Relaxed structures: Fddd TiSi2(010) on Im-3m Cs(110)

8 cells of TiSi2(010) on 6 of Cs(110), with [001] along [1-10]; the film is strained by +2.4% and −3.3% in the plane and +0.0% along its normal. The learned potential PET-MAD placed the film on the substrate, for up to three pairs of terminations. DFT then relaxed up to 6 Å on each side of the interface, with the rest of the substrate held and the rest of the film rigid, and the same atoms of each slab alone.

The interface (18 Cs, 96 Si and 48 Ti atoms), relaxed in r2SCAN+rVV10:
162
Lattice="-7.1136 5.0301 0 -10.6704 -15.0902 0 0 0 35.84" pbc="T T F"
Cs -12.447 -10.061 6.566
Cs -14.226 -5.031 6.566
Cs -8.891 -5.031 6.566
Cs -10.669 -0.001 6.566
Cs -5.334 -0.001 6.566
Cs -7.112 5.029 6.566
Cs -8.892 -12.575 10.916
Cs -10.67 -7.545 10.916
Cs -5.335 -7.545 10.916
Cs -7.114 -2.515 10.916
Cs -1.778 -2.515 10.916
Cs -3.557 2.515 10.916
Cs -14.106 -9.724 15.368
Cs -4.148 -3.07 15.423
Cs -9.24 -2.624 15.419
Cs -1.262 0.879 15.444
Cs -6.238 1.434 15.441
Cs -9.014 -9.991 15.623
Si -9.571 -13.182 17.825
Si -11.944 -8.904 17.931
Si -4.447 -5.738 17.919
Si -9.457 -5.195 17.928
Si -13.542 -4.274 17.942
Si -1.758 -1.942 17.867
Si -6.722 -1.348 17.866
Si -3.88 2.491 17.873
Ti -11.15 -11.231 18.57
Ti -16.046 -10.562 18.573
Ti -8.465 -7.413 18.596
Ti -13.36 -6.824 18.555
Ti -5.869 -3.651 18.582
Ti -10.788 -3.063 18.596
Ti -3.176 0.121 18.57
Ti -8.085 0.746 18.576
Si -13.576 -10.779 19.244
Si -10.906 -7.048 19.246
Si -3.402 -3.865 19.224
Si -8.311 -3.237 19.186
Si -0.705 -0.125 19.219
Si -5.612 0.515 19.19
Si -8.673 -11.438 19.279
Si -6.067 -7.54 19.417
Si -9.872 -9.278 19.731
Si -9.462 -1.109 19.742
Si -12.546 -13.049 19.754
Si -14.74 -8.656 19.788
Si -7.245 -5.451 19.765
Si -12.076 -4.955 19.83
Si -4.557 -1.715 19.753
Si -6.77 2.671 19.756
Ti -10.072 -13.342 20.528
Ti -7.419 -9.565 20.546
Ti -12.296 -8.943 20.59
Ti -4.756 -5.785 20.6
Ti -9.651 -5.164 20.593
Ti -2.087 -2.025 20.557
Ti -6.992 -1.394 20.554
Ti -4.311 2.377 20.551
Si -11.178 -11.15 21.306
Si -16.071 -10.508 21.308
Si -8.518 -7.364 21.311
Si -13.412 -6.746 21.317
Si -5.858 -3.577 21.306
Si -10.741 -2.96 21.314
Si -3.186 0.18 21.299
Si -8.074 0.811 21.305
Si -8.744 -11.459 21.873
Si -13.636 -10.831 21.875
Si -6.079 -7.688 21.92
Si -10.97 -7.056 21.878
Si -3.408 -3.9 21.876
Si -8.304 -3.272 21.872
Si -0.742 -0.134 21.86
Si -5.637 0.493 21.864
Ti -12.526 -13.029 22.583
Ti -9.855 -9.258 22.576
Ti -14.743 -8.63 22.597
Ti -7.193 -5.478 22.583
Ti -12.083 -4.855 22.592
Ti -4.522 -1.705 22.587
Ti -9.416 -1.076 22.586
Ti -6.746 2.693 22.585
Si -10.078 -13.34 23.355
Si -7.41 -9.568 23.355
Si -12.301 -8.939 23.355
Si -4.742 -5.795 23.355
Si -9.633 -5.166 23.355
Si -2.075 -2.022 23.355
Si -6.965 -1.394 23.355
Si -4.298 2.379 23.355
Si -11.19 -11.14 23.954
Si -16.08 -10.511 23.954
Si -8.522 -7.368 23.954
Si -13.413 -6.739 23.954
Si -5.854 -3.595 23.954
Si -10.745 -2.966 23.954
Si -3.187 0.178 23.954
Si -8.077 0.806 23.954
Ti -8.743 -11.455 24.675
Ti -13.634 -10.827 24.675
Ti -6.076 -7.683 24.675
Ti -10.966 -7.054 24.675
Ti -3.408 -3.91 24.675
Ti -8.299 -3.282 24.675
Ti -0.74 -0.138 24.675
Ti -5.631 0.491 24.675
Si -12.524 -13.03 25.377
Si -9.857 -9.258 25.377
Si -14.747 -8.629 25.377
Si -7.189 -5.485 25.377
Si -12.08 -4.857 25.377
Si -4.522 -1.713 25.377
Si -9.412 -1.084 25.377
Si -6.745 2.689 25.377
Si -10.072 -13.339 25.957
Si -7.405 -9.567 25.957
Si -12.295 -8.938 25.957
Si -4.737 -5.794 25.957
Si -9.628 -5.165 25.957
Si -2.07 -2.022 25.957
Si -6.96 -1.393 25.957
Si -4.293 2.38 25.957
Ti -11.192 -11.136 26.709
Ti -16.082 -10.507 26.709
Ti -8.524 -7.363 26.709
Ti -13.415 -6.735 26.709
Ti -5.857 -3.591 26.709
Ti -10.747 -2.962 26.709
Ti -3.189 0.182 26.709
Ti -8.08 0.811 26.709
Si -8.754 -11.479 27.479
Si -13.645 -10.85 27.479
Si -6.087 -7.706 27.479
Si -10.977 -7.078 27.479
Si -3.419 -3.934 27.479
Si -8.309 -3.305 27.479
Si -0.751 -0.161 27.479
Si -5.642 0.467 27.479
Si -12.506 -12.946 27.854
Si -9.838 -9.173 27.854
Si -14.729 -8.544 27.854
Si -7.17 -5.401 27.854
Si -12.061 -4.772 27.854
Si -4.503 -1.628 27.854
Si -9.393 -0.999 27.854
Si -6.726 2.773 27.854
Ti -10.058 -13.419 28.747
Ti -7.39 -9.646 28.747
Ti -12.281 -9.018 28.747
Ti -4.723 -5.874 28.747
Ti -9.613 -5.245 28.747
Ti -2.055 -2.101 28.747
Ti -6.946 -1.473 28.747
Ti -4.278 2.3 28.747
Si -10.316 -10.889 29.34
Si -15.206 -10.26 29.34
Si -7.648 -7.116 29.34
Si -12.539 -6.487 29.34
Si -4.981 -3.343 29.34
Si -9.871 -2.715 29.34
Si -2.313 0.429 29.34
Si -7.204 1.058 29.34

The strained slab of Fddd TiSi2(010) alone (96 Si and 48 Ti atoms), relaxed in r2SCAN+rVV10:
144
Lattice="-7.1136 5.0301 0 -10.6704 -15.0902 0 0 0 25.6" pbc="T T F"
Si -12.091 -8.94 7.102
Si -15.986 -8.042 7.078
Si -9.426 -5.169 7.102
Si -13.317 -4.27 7.079
Si -6.753 -1.394 7.103
Si -10.649 -0.497 7.079
Si -4.082 2.382 7.103
Si -7.982 3.275 7.078
Ti -11.198 -11.21 7.693
Ti -16.128 -10.604 7.682
Ti -8.53 -7.437 7.693
Ti -13.46 -6.832 7.682
Ti -5.863 -3.665 7.694
Ti -10.792 -3.06 7.683
Ti -3.196 0.108 7.694
Ti -8.125 0.713 7.682
Si -13.629 -10.822 8.363
Si -10.961 -7.051 8.362
Si -8.294 -3.279 8.363
Si -5.626 0.494 8.364
Si -8.796 -11.33 8.58
Si -6.129 -7.557 8.581
Si -3.461 -3.785 8.581
Si -0.794 -0.012 8.58
Si -12.616 -13.016 8.863
Si -9.947 -9.244 8.864
Si -7.28 -5.472 8.864
Si -4.612 -1.699 8.864
Si -14.731 -8.771 9.002
Si -12.063 -4.999 9.002
Si -9.395 -1.227 9.002
Si -6.728 2.546 9.002
Ti -10.091 -13.358 9.682
Ti -7.423 -9.586 9.682
Ti -4.756 -5.813 9.682
Ti -2.088 -2.041 9.682
Ti -12.339 -8.972 9.765
Ti -9.672 -5.2 9.765
Ti -7.004 -1.427 9.766
Ti -4.337 2.345 9.765
Si -11.221 -11.17 10.441
Si -8.553 -7.397 10.441
Si -5.885 -3.625 10.441
Si -3.218 0.148 10.441
Si -16.107 -10.542 10.468
Si -13.439 -6.77 10.468
Si -10.772 -2.997 10.469
Si -8.104 0.775 10.469
Si -13.672 -10.848 11.029
Si -11.004 -7.076 11.029
Si -8.337 -3.303 11.029
Si -5.67 0.47 11.029
Si -8.776 -11.472 11.065
Si -6.108 -7.699 11.065
Si -3.44 -3.927 11.065
Si -0.773 -0.154 11.065
Ti -12.569 -13.05 11.726
Ti -9.902 -9.277 11.726
Ti -14.791 -8.644 11.743
Ti -7.234 -5.505 11.726
Ti -12.123 -4.872 11.743
Ti -4.566 -1.732 11.726
Ti -9.456 -1.099 11.743
Ti -6.788 2.673 11.743
Si -10.118 -13.362 12.511
Si -7.45 -9.59 12.511
Si -12.341 -8.961 12.511
Si -4.783 -5.817 12.511
Si -9.673 -5.188 12.511
Si -2.115 -2.045 12.511
Si -7.006 -1.416 12.511
Si -4.338 2.357 12.511
Si -11.23 -11.162 13.109
Si -16.121 -10.533 13.109
Si -8.563 -7.39 13.109
Si -13.453 -6.761 13.109
Si -5.895 -3.617 13.109
Si -10.786 -2.988 13.109
Si -3.227 0.156 13.109
Si -8.118 0.784 13.109
Ti -8.784 -11.477 13.831
Ti -13.674 -10.849 13.831
Ti -6.116 -7.705 13.831
Ti -11.007 -7.076 13.831
Ti -3.449 -3.932 13.831
Ti -8.339 -3.304 13.831
Ti -0.781 -0.16 13.831
Ti -5.671 0.469 13.831
Si -12.565 -13.052 14.532
Si -9.897 -9.28 14.532
Si -14.788 -8.651 14.532
Si -7.23 -5.507 14.532
Si -12.12 -4.879 14.532
Si -4.562 -1.735 14.532
Si -9.453 -1.106 14.532
Si -6.785 2.667 14.532
Si -10.113 -13.361 15.113
Si -7.445 -9.589 15.113
Si -12.336 -8.96 15.113
Si -4.778 -5.816 15.113
Si -9.668 -5.187 15.113
Si -2.11 -2.043 15.113
Si -7.001 -1.415 15.113
Si -4.333 2.358 15.113
Ti -11.232 -11.158 15.865
Ti -16.123 -10.529 15.865
Ti -8.565 -7.385 15.865
Ti -13.455 -6.757 15.865
Ti -5.897 -3.613 15.865
Ti -10.788 -2.984 15.865
Ti -3.229 0.16 15.865
Ti -8.12 0.789 15.865
Si -8.795 -11.501 16.634
Si -13.685 -10.872 16.634
Si -6.127 -7.728 16.634
Si -11.018 -7.1 16.634
Si -3.459 -3.956 16.634
Si -8.35 -3.327 16.634
Si -0.792 -0.183 16.634
Si -5.682 0.445 16.634
Si -12.546 -12.968 17.01
Si -9.879 -9.195 17.01
Si -14.769 -8.566 17.01
Si -7.211 -5.423 17.01
Si -12.101 -4.794 17.01
Si -4.543 -1.65 17.01
Si -9.434 -1.021 17.01
Si -6.766 2.751 17.01
Ti -10.098 -13.441 17.903
Ti -7.431 -9.668 17.903
Ti -12.321 -9.04 17.903
Ti -4.763 -5.896 17.903
Ti -9.654 -5.267 17.903
Ti -2.096 -2.123 17.903
Ti -6.986 -1.495 17.903
Ti -4.319 2.278 17.903
Si -10.356 -10.911 18.496
Si -15.247 -10.282 18.496
Si -7.689 -7.138 18.496
Si -12.579 -6.509 18.496
Si -5.021 -3.365 18.496
Si -9.912 -2.737 18.496
Si -2.353 0.407 18.496
Si -7.244 1.036 18.496
